Relaxed structures: Ca2BiI

In Ca2BiI, every Bi atom was replaced by P, As or Sb. Each began in the structure of Ca2BiI, and the atoms and the lattice relaxed within its symmetry.

Ca2BiI (P3m1), relaxed in AM05 (Quantum ESPRESSO):
{"group": "P3m1", "cell": {"a": 4.749, "c": 8.107}, "sites": [["Bi", "1b", "1/3", "2/3", 0.4537], ["Ca", "1a", 0, 0, 0.6286], ["Ca", "1c", "2/3", "1/3", 0.2506], ["I", "1a", 0, 0, 0.0157]]}

Ca2BiI (P3m1), relaxed in SCAN (VASP):
{"group": "P3m1", "cell": {"a": 4.755, "c": 8.154}, "sites": [["Bi", "1b", "1/3", "2/3", 0.4546], ["Ca", "1a", 0, 0, 0.6297], ["Ca", "1c", "2/3", "1/3", 0.2497], ["I", "1a", 0, 0, 0.0146]]}

Ca2BiI (P3m1), relaxed in LDA (SIESTA):
{"group": "P3m1", "cell": {"a": 4.653, "c": 7.966}, "sites": [["Bi", "1b", "1/3", "2/3", 0.4531], ["Ca", "1a", 0, 0, 0.6306], ["Ca", "1c", "2/3", "1/3", 0.2479], ["I", "1a", 0, 0, 0.017]]}

Ca2PI (P3m1), unstable to distortion according to a learned potential, relaxed in AM05 (Quantum ESPRESSO):
{"group": "P3m1", "cell": {"a": 4.318, "c": 7.984}, "sites": [["Ca", "1a", 0, 0, 0.615], ["Ca", "1c", "2/3", "1/3", 0.2693], ["I", "1a", 0, 0, 0.0083], ["P", "1b", "1/3", "2/3", 0.4559]]}

Ca2PI (P3m1), unstable to distortion according to a learned potential, relaxed in SCAN (VASP):
{"group": "P3m1", "cell": {"a": 4.347, "c": 8.019}, "sites": [["Ca", "1a", 0, 0, 0.6153], ["Ca", "1c", "2/3", "1/3", 0.2694], ["I", "1a", 0, 0, 0.0072], ["P", "1b", "1/3", "2/3", 0.4567]]}

Ca2PI (P3m1), unstable to distortion according to a learned potential, relaxed in LDA (SIESTA):
{"group": "P3m1", "cell": {"a": 4.241, "c": 7.87}, "sites": [["Ca", "1a", 0, 0, 0.6172], ["Ca", "1c", "2/3", "1/3", 0.2675], ["I", "1a", 0, 0, 0.0089], ["P", "1b", "1/3", "2/3", 0.455]]}

Ca2AsI (P3m1), relaxed in PBEsol (VASP):
{"group": "P3m1", "cell": {"a": 4.393, "c": 7.98}, "sites": [["As", "1b", "1/3", "2/3", 0.4549], ["Ca", "1a", 0, 0, 0.6194], ["Ca", "1c", "2/3", "1/3", 0.2641], ["I", "1a", 0, 0, 0.0102]]}

Ca2AsI (P3m1), relaxed in AM05 (Quantum ESPRESSO):
{"group": "P3m1", "cell": {"a": 4.416, "c": 8.015}, "sites": [["As", "1b", "1/3", "2/3", 0.4554], ["Ca", "1a", 0, 0, 0.618], ["Ca", "1c", "2/3", "1/3", 0.2651], ["I", "1a", 0, 0, 0.0101]]}

Ca2AsI (P3m1), relaxed in SCAN (VASP):
{"group": "P3m1", "cell": {"a": 4.44, "c": 8.041}, "sites": [["As", "1b", "1/3", "2/3", 0.4559], ["Ca", "1a", 0, 0, 0.6182], ["Ca", "1c", "2/3", "1/3", 0.2659], ["I", "1a", 0, 0, 0.0086]]}

Ca2AsI (P3m1), relaxed in LDA (SIESTA):
{"group": "P3m1", "cell": {"a": 4.331, "c": 7.893}, "sites": [["As", "1b", "1/3", "2/3", 0.4547], ["Ca", "1a", 0, 0, 0.6199], ["Ca", "1c", "2/3", "1/3", 0.2634], ["I", "1a", 0, 0, 0.0106]]}

Ca2SbI (P3m1), relaxed in AM05 (Quantum ESPRESSO):
{"group": "P3m1", "cell": {"a": 4.675, "c": 8.078}, "sites": [["Ca", "1a", 0, 0, 0.6261], ["Ca", "1c", "2/3", "1/3", 0.2542], ["I", "1a", 0, 0, 0.0144], ["Sb", "1b", "1/3", "2/3", 0.454]]}

Ca2SbI (P3m1), relaxed in SCAN (VASP):
{"group": "P3m1", "cell": {"a": 4.705, "c": 8.126}, "sites": [["Ca", "1a", 0, 0, 0.6266], ["Ca", "1c", "2/3", "1/3", 0.2539], ["I", "1a", 0, 0, 0.0132], ["Sb", "1b", "1/3", "2/3", 0.4548]]}

Ca2SbI (P3m1), relaxed in LDA (SIESTA):
{"group": "P3m1", "cell": {"a": 4.587, "c": 7.945}, "sites": [["Ca", "1a", 0, 0, 0.6283], ["Ca", "1c", "2/3", "1/3", 0.2515], ["I", "1a", 0, 0, 0.0157], ["Sb", "1b", "1/3", "2/3", 0.4532]]}

Ca2SbI (P3m1), held on the lattice of Ca2BiI, relaxed in PBEsol (VASP):
{"group": "P3m1", "cell": {"a": 4.723, "c": 8.064}, "sites": [["Ca", "1a", 0, 0, 0.6254], ["Ca", "1c", "2/3", "1/3", 0.2537], ["I", "1a", 0, 0, 0.0158], ["Sb", "1b", "1/3", "2/3", 0.4537]]}

Ca2SbI (P3m1), held on the lattice of Ca2BiI, relaxed in AM05 (Quantum ESPRESSO):
{"group": "P3m1", "cell": {"a": 4.749, "c": 8.107}, "sites": [["Ca", "1a", 0, 0, 0.6237], ["Ca", "1c", "2/3", "1/3", 0.2556], ["I", "1a", 0, 0, 0.015], ["Sb", "1b", "1/3", "2/3", 0.4543]]}

Ca2SbI (P3m1), held on the lattice of Ca2BiI, relaxed in SCAN (VASP):
{"group": "P3m1", "cell": {"a": 4.764, "c": 8.155}, "sites": [["Ca", "1a", 0, 0, 0.6246], ["Ca", "1c", "2/3", "1/3", 0.2548], ["I", "1a", 0, 0, 0.0139], ["Sb", "1b", "1/3", "2/3", 0.4553]]}

Ca2SbI (P3m1), held on the lattice of Ca2BiI, relaxed in LDA (SIESTA):
{"group": "P3m1", "cell": {"a": 4.653, "c": 7.966}, "sites": [["Ca", "1a", 0, 0, 0.6261], ["Ca", "1c", "2/3", "1/3", 0.2525], ["I", "1a", 0, 0, 0.0165], ["Sb", "1b", "1/3", "2/3", 0.4535]]}
